Relaxed crystal structures

Pt3Si5P (Imm2), relaxed in r2SCAN:
{"group": "Imm2", "cell": {"a": 4.015, "b": 12.687, "c": 5.703}, "sites": [["Pt", "2a", 0, 0, 0], ["Pt", "4d", 0, 0.3307, -0.0114], ["P", "2b", 0, 0.5, 0.2324], ["Si", "2b", 0, 0.5, 0.7505], ["Si", "4d", 0, 0.1668, 0.2303], ["Si", "4d", 0, 0.1705, 0.7526]]}

Pt2CuSi6 (I4/mmm), relaxed in r2SCAN:
{"group": "I4/mmm", "cell": {"a": 4.197, "c": 15.83}, "sites": [["Cu", "2a", 0, 0, 0], ["Pt", "4e", 0, 0, 0.3385], ["Si", "8g", 0, 0.5, 0.0777], ["Si", "4d", 0, 0.5, 0.25]]}

PdPt2Si6 (I4/mmm), relaxed in r2SCAN:
{"group": "I4/mmm", "cell": {"a": 4.138, "c": 16.763}, "sites": [["Pd", "2a", 0, 0, 0], ["Pt", "4e", 0, 0, 0.3332], ["Si", "8g", 0, 0.5, 0.0824], ["Si", "4d", 0, 0.5, 0.25]]}

Pt3GeSi5 (Imm2), relaxed in r2SCAN:
{"group": "Imm2", "cell": {"a": 4.096, "b": 12.408, "c": 5.79}, "sites": [["Pt", "2a", 0, 0, 0], ["Pt", "4d", 0, 0.3291, -0.0241], ["Ge", "2b", 0, 0.5, 0.2338], ["Si", "2b", 0, 0.5, 0.7404], ["Si", "4d", 0, 0.1676, 0.2311], ["Si", "4d", 0, 0.1668, 0.7326]]}

Pt3GeSi5 (Imm2), relaxed in PBE:
{"group": "Imm2", "cell": {"a": 4.143, "b": 12.445, "c": 5.846}, "sites": [["Pt", "2a", 0, 0, 0], ["Pt", "4d", 0, 0.329, -0.0244], ["Ge", "2b", 0, 0.5, 0.2352], ["Si", "2b", 0, 0.5, 0.7388], ["Si", "4d", 0, 0.1677, 0.2327], ["Si", "4d", 0, 0.1665, 0.7307]]}
